Relaxed structures: BaZnBiSb

Films of BaZnBiSb with (100) faces were cut to different thicknesses. Each has the bulk's composition, and bare surfaces. Indices refer to the conventional cell of the ordered crystal (I4/mmm). The in-plane lattice was held at the bulk's, and all atoms relaxed.

BaZnBiSb (I4/mmm), relaxed in r2SCAN:
{"group": "I4/mmm", "cell": {"a": 4.574, "c": 24.037}, "sites": [["Ba", "4e", 0, 0, 0.1211], ["Bi", "4c", 0, 0.5, 0], ["Sb", "4e", 0, 0, 0.3151], ["Zn", "4d", 0, 0.5, 0.25]]}

The (100) surface of BaZnBiSb (I4/mmm), 4.5 Å film, relaxed in PBEsol:
16
Lattice="23.2406 0 0 0 4.532 0 0 0 15.2656" pbc="T T F"
Bi 0 0 4.169
Sb 5.509 2.266 5.656
Sb 17.731 2.266 5.656
Ba 2.91 0 6.005
Ba 20.331 0 6.005
Bi 0 2.266 6.253
Zn 6.202 0 6.931
Zn 17.038 0 6.931
Zn 5.418 2.266 8.334
Zn 17.823 2.266 8.334
Bi 11.62 0 9.013
Ba 8.71 2.266 9.26
Ba 14.53 2.266 9.26
Sb 6.111 0 9.609
Sb 17.129 0 9.609
Bi 11.62 2.266 11.096

The (100) surface of BaZnBiSb (I4/mmm), 4.5 Å film, relaxed in r2SCAN:
16
Lattice="24.0341 0 0 0 4.5733 0 0 0 15.2656" pbc="T T F"
Bi 0 0 3.875
Ba 2.935 0 5.75
Ba 21.099 0 5.75
Sb 5.568 2.287 5.68
Sb 18.466 2.287 5.68
Bi 0 2.287 5.974
Zn 6.294 0 6.903
Zn 17.74 0 6.903
Zn 5.723 2.287 8.363
Zn 18.311 2.287 8.363
Bi 12.017 0 9.292
Ba 9.082 2.287 9.516
Ba 14.952 2.287 9.516
Sb 6.449 0 9.586
Sb 17.585 0 9.586
Bi 12.017 2.287 11.391

The (100) surface of BaZnBiSb (I4/mmm), 6.8 Å film, relaxed in PBEsol:
24
Lattice="23.2406 0 0 0 4.532 0 0 0 17.5312" pbc="T T F"
Sb 4.98 2.266 6.341
Sb 18.261 2.266 6.341
Bi 11.62 0 6.372
Ba 8.881 2.266 6.364
Ba 14.359 2.266 6.364
Bi 0 0 6.627
Zn 6.116 0 7.036
Zn 17.125 0 7.036
Ba 3.104 0 8.766
Sb 8.203 0 8.766
Sb 15.038 0 8.766
Ba 20.137 0 8.766
Bi 0 2.266 8.766
Zn 6.25 2.266 8.766
Bi 11.62 2.266 8.766
Zn 16.99 2.266 8.766
Zn 6.116 0 10.495
Zn 17.125 0 10.495
Bi 0 0 10.904
Bi 11.62 0 11.16
Sb 4.98 2.266 11.191
Ba 8.881 2.266 11.167
Ba 14.359 2.266 11.167
Sb 18.261 2.266 11.191

The (100) surface of BaZnBiSb (I4/mmm), 6.8 Å film, relaxed in r2SCAN:
24
Lattice="24.0341 0 0 0 4.5733 0 0 0 17.5312" pbc="T T F"
Bi 12.017 0 6.331
Sb 5.033 2.287 6.311
Sb 19.002 2.287 6.311
Ba 9.26 2.287 6.436
Ba 14.774 2.287 6.436
Bi 0 0 6.636
Zn 6.186 0 6.939
Zn 17.849 0 6.939
Ba 3.111 0 8.766
Sb 8.171 0 8.766
Sb 15.863 0 8.766
Ba 20.923 0 8.766
Bi 0 2.287 8.766
Zn 6.22 2.287 8.766
Bi 12.017 2.287 8.766
Zn 17.814 2.287 8.766
Zn 6.186 0 10.592
Zn 17.849 0 10.592
Bi 0 0 10.895
Ba 9.26 2.287 11.096
Ba 14.774 2.287 11.096
Bi 12.017 0 11.201
Sb 5.033 2.287 11.22
Sb 19.002 2.287 11.22

The (100) surface of BaZnBiSb (I4/mmm), 9.1 Å film, relaxed in PBEsol:
32
Lattice="23.2406 0 0 0 4.532 0 0 0 19.7969" pbc="T T F"
Bi 0 0 5.914
Sb 5.342 2.266 6.314
Sb 17.898 2.266 6.314
Ba 8.894 2.266 6.993
Ba 14.347 2.266 6.993
Bi 11.62 0 7.211
Zn 6.259 0 7.251
Zn 16.982 0 7.251
Ba 2.92 0 7.944
Ba 20.321 0 7.944
Bi 0 2.266 7.916
Zn 6.1 2.266 9.017
Zn 17.141 2.266 9.017
Bi 11.62 2.266 9.309
Sb 7.84 0 9.39
Sb 15.4 0 9.39
Sb 3.78 2.266 10.407
Sb 19.461 2.266 10.407
Bi 0 0 10.488
Zn 5.521 0 10.78
Zn 17.72 0 10.78
Bi 11.62 0 11.881
Ba 8.7 2.266 11.853
Ba 14.54 2.266 11.853
Zn 5.361 2.266 12.546
Zn 17.879 2.266 12.546
Bi 0 2.266 12.585
Ba 2.726 0 12.803
Ba 20.514 0 12.803
Sb 6.278 0 13.483
Sb 16.963 0 13.483
Bi 11.62 2.266 13.883

The (100) surface of BaZnBiSb (I4/mmm), 9.1 Å film, relaxed in r2SCAN:
32
Lattice="24.0341 0 0 0 4.5733 0 0 0 19.7969" pbc="T T F"
Bi 0 0 5.872
Sb 5.508 2.287 6.263
Sb 18.526 2.287 6.263
Bi 12.017 0 7.046
Ba 9.182 2.287 6.974
Ba 14.852 2.287 6.974
Zn 6.419 0 7.178
Zn 17.615 0 7.178
Ba 2.963 0 7.937
Ba 21.071 0 7.937
Bi 0 2.287 7.887
Zn 6.284 2.287 8.955
Zn 17.75 2.287 8.955
Bi 12.017 2.287 9.156
Sb 7.986 0 9.354
Sb 16.048 0 9.354
Sb 4.031 2.287 10.443
Sb 20.003 2.287 10.443
Bi 0 0 10.641
Zn 5.733 0 10.842
Zn 18.301 0 10.842
Bi 12.017 0 11.91
Ba 9.054 2.287 11.86
Ba 14.98 2.287 11.86
Zn 5.598 2.287 12.619
Zn 18.436 2.287 12.619
Ba 2.835 0 12.823
Ba 21.199 0 12.823
Bi 0 2.287 12.751
Sb 6.509 0 13.533
Sb 17.525 0 13.533
Bi 12.017 2.287 13.925

The (100) surface of BaZnBiSb (I4/mmm), 11.3 Å film, relaxed in PBEsol:
40
Lattice="23.2406 0 0 0 4.532 0 0 0 22.0625" pbc="T T F"
Bi 11.62 0 6.312
Sb 4.72 2.266 6.335
Sb 18.521 2.266 6.335
Bi 0 0 6.535
Ba 8.774 2.266 6.52
Ba 14.467 2.266 6.52
Zn 5.894 0 6.888
Zn 17.347 0 6.888
Bi 0 2.266 8.627
Bi 11.62 2.266 8.578
Ba 2.945 0 8.655
Ba 20.296 0 8.655
Zn 5.958 2.266 8.792
Zn 17.283 2.266 8.792
Sb 7.673 0 8.869
Sb 15.568 0 8.869
Bi 0 0 11.031
Zn 5.924 0 11.031
Bi 11.62 0 11.031
Zn 17.317 0 11.031
Sb 4.354 2.266 11.031
Ba 8.97 2.266 11.031
Ba 14.271 2.266 11.031
Sb 18.887 2.266 11.031
Sb 7.673 0 13.193
Sb 15.568 0 13.193
Zn 5.958 2.266 13.27
Zn 17.283 2.266 13.27
Ba 2.945 0 13.408
Ba 20.296 0 13.408
Bi 0 2.266 13.436
Bi 11.62 2.266 13.484
Zn 5.894 0 15.174
Zn 17.347 0 15.174
Bi 0 0 15.528
Ba 8.774 2.266 15.542
Ba 14.467 2.266 15.542
Sb 4.72 2.266 15.727
Sb 18.521 2.266 15.727
Bi 11.62 0 15.75

The (100) surface of BaZnBiSb (I4/mmm), 11.3 Å film, relaxed in r2SCAN:
40
Lattice="24.0341 0 0 0 4.5733 0 0 0 22.0625" pbc="T T F"
Bi 12.017 0 6.24
Sb 4.91 2.287 6.315
Sb 19.124 2.287 6.315
Bi 0 0 6.545
Ba 9.12 2.287 6.526
Ba 14.914 2.287 6.526
Zn 6.073 0 6.871
Zn 17.961 0 6.871
Bi 12.017 2.287 8.534
Ba 3.001 0 8.595
Ba 21.033 0 8.595
Bi 0 2.287 8.634
Zn 6.132 2.287 8.777
Zn 17.902 2.287 8.777
Sb 7.847 0 8.864
Sb 16.187 0 8.864
Bi 0 0 11.031
Zn 6.099 0 11.031
Bi 12.017 0 11.031
Zn 17.935 0 11.031
Sb 4.53 2.287 11.031
Ba 9.33 2.287 11.031
Ba 14.704 2.287 11.031
Sb 19.504 2.287 11.031
Sb 7.847 0 13.199
Sb 16.187 0 13.199
Zn 6.132 2.287 13.286
Zn 17.902 2.287 13.286
Bi 0 2.287 13.429
Ba 3.001 0 13.467
Ba 21.033 0 13.467
Bi 12.017 2.287 13.528
Zn 6.073 0 15.191
Zn 17.961 0 15.191
Bi 0 0 15.517
Ba 9.12 2.287 15.537
Ba 14.914 2.287 15.537
Sb 4.91 2.287 15.747
Sb 19.124 2.287 15.747
Bi 12.017 0 15.823
